Relaxed surfaces of RbScTe2 (I4/mcm)

Miller indices refer to the conventional cell with roughly a = 8.8 Å, c = 7.5 Å. A slab's termination, or an adsorbate's site, needn't be the most stable one. Unless it was free, the lattice is the bulk crystal's, which may come from another functional.

A (110) slab (4 Rb, 4 Sc and 8 Te atoms), relaxed in r2SCAN+rVV10:
16
Lattice="7.2968 0 0 -3.4586 6.4251 0 0 0 28.4283" pbc="T T F"
Rb 0.96 1.606 8.212
Te 4.608 1.606 8.892
Sc 5.51 3.222 11.029
Sc 0.247 6.415 11.029
Te 0.979 3.726 11.093
Te -2.518 5.912 11.093
Te 4.608 1.606 13.133
Rb 0.96 1.606 14.208
Rb 2.879 4.819 14.22
Te -0.77 4.819 15.295
Te 6.357 0.513 17.335
Te 2.859 2.699 17.335
Sc 3.591 0.01 17.399
Sc -1.672 3.203 17.399
Te -0.77 4.819 19.537
Rb 2.879 4.819 20.217

A (110) slab (4 Rb, 4 Sc and 8 Te atoms), relaxed in r2SCAN+rVV10 with the first 4 atoms held:
16
Lattice="7.2968 0 0 -3.4586 6.4251 0 0 0 27.3895" pbc="T T F"
Te 4.608 1.606 13.175
Rb 0.96 1.606 14.214
Rb 2.879 4.819 14.214
Te -0.77 4.819 15.253
Rb 0.96 1.606 8.222
Rb 2.879 4.819 8.222
Te 4.608 1.606 8.892
Te 1.017 3.751 10.993
Te -2.557 5.886 10.993
Sc 3.657 0.014 11.142
Sc 5.559 3.199 11.142
Te 6.39 0.542 17.174
Te 2.826 2.671 17.174
Sc 3.652 0.006 17.394
Sc 5.564 3.207 17.394
Te -0.77 4.819 19.412

A (100) slab (6 Rb, 6 Sc and 12 Te atoms), relaxed in r2SCAN+rVV10:
24
Lattice="7.4842 0 0 0 8.8589 0 0 0 27.7192" pbc="T T F"
Te 3.742 2.853 7.982
Te 0 6.006 7.982
Sc 1.871 4.429 9.336
Sc 5.613 4.429 9.336
Rb 1.871 0 9.505
Rb 5.613 0 9.505
Te 0 2.934 10.823
Te 3.742 5.925 10.823
Te 3.742 1.496 12.403
Te 0 7.362 12.403
Sc 1.871 0 13.86
Sc 5.613 0 13.86
Rb 1.871 4.429 13.86
Rb 5.613 4.429 13.86
Te 0 1.496 15.317
Te 3.742 7.362 15.317
Te 3.742 2.934 16.896
Te 0 5.925 16.896
Rb 1.871 0 18.214
Rb 5.613 0 18.214
Sc 1.871 4.429 18.383
Sc 5.613 4.429 18.383
Te 0 2.853 19.737
Te 3.742 6.006 19.737

A (301) slab (8 Rb, 8 Sc and 16 Te atoms), relaxed in r2SCAN+rVV10 with the first 10 atoms held:
32
Lattice="8.8589 0 0 -4.4294 12.0685 0 0 0 26.8943" pbc="T T F"
Te 5.91 2.708 12.07
Te 2.949 10.757 12.077
Rb 0 4.992 12.76
Sc 4.429 4.992 12.76
Te -1.48 11.296 13.444
Te 5.91 7.276 13.451
Rb 0 1.511 14.134
Sc 4.429 1.511 14.134
Te 2.949 3.795 14.824
Te 1.48 7.815 14.817
Te 6.882 1.018 8.054
Rb 4.029 4.12 8.295
Te -2.996 9.706 9.229
Te -1.695 5.655 9.433
Sc 7.63 3.064 9.76
Sc 4.26 11.866 9.869
Rb -0.247 12.033 10.104
Te 1.282 2.141 10.6
Te 2.832 6.255 10.871
Rb -0.078 8.444 11.314
Sc 4.484 8.487 11.335
Sc -0.054 10.084 15.559
Rb 4.507 10.128 15.58
Te 6.026 0.248 16.023
Te -1.282 4.362 16.295
Rb 4.676 6.538 16.79
Sc 0.17 6.706 17.025
Sc 1.228 3.439 17.135
Te 1.695 0.848 17.462
Te -1.434 8.866 17.665
Rb 4.83 2.383 18.599
Te 1.977 5.484 18.84
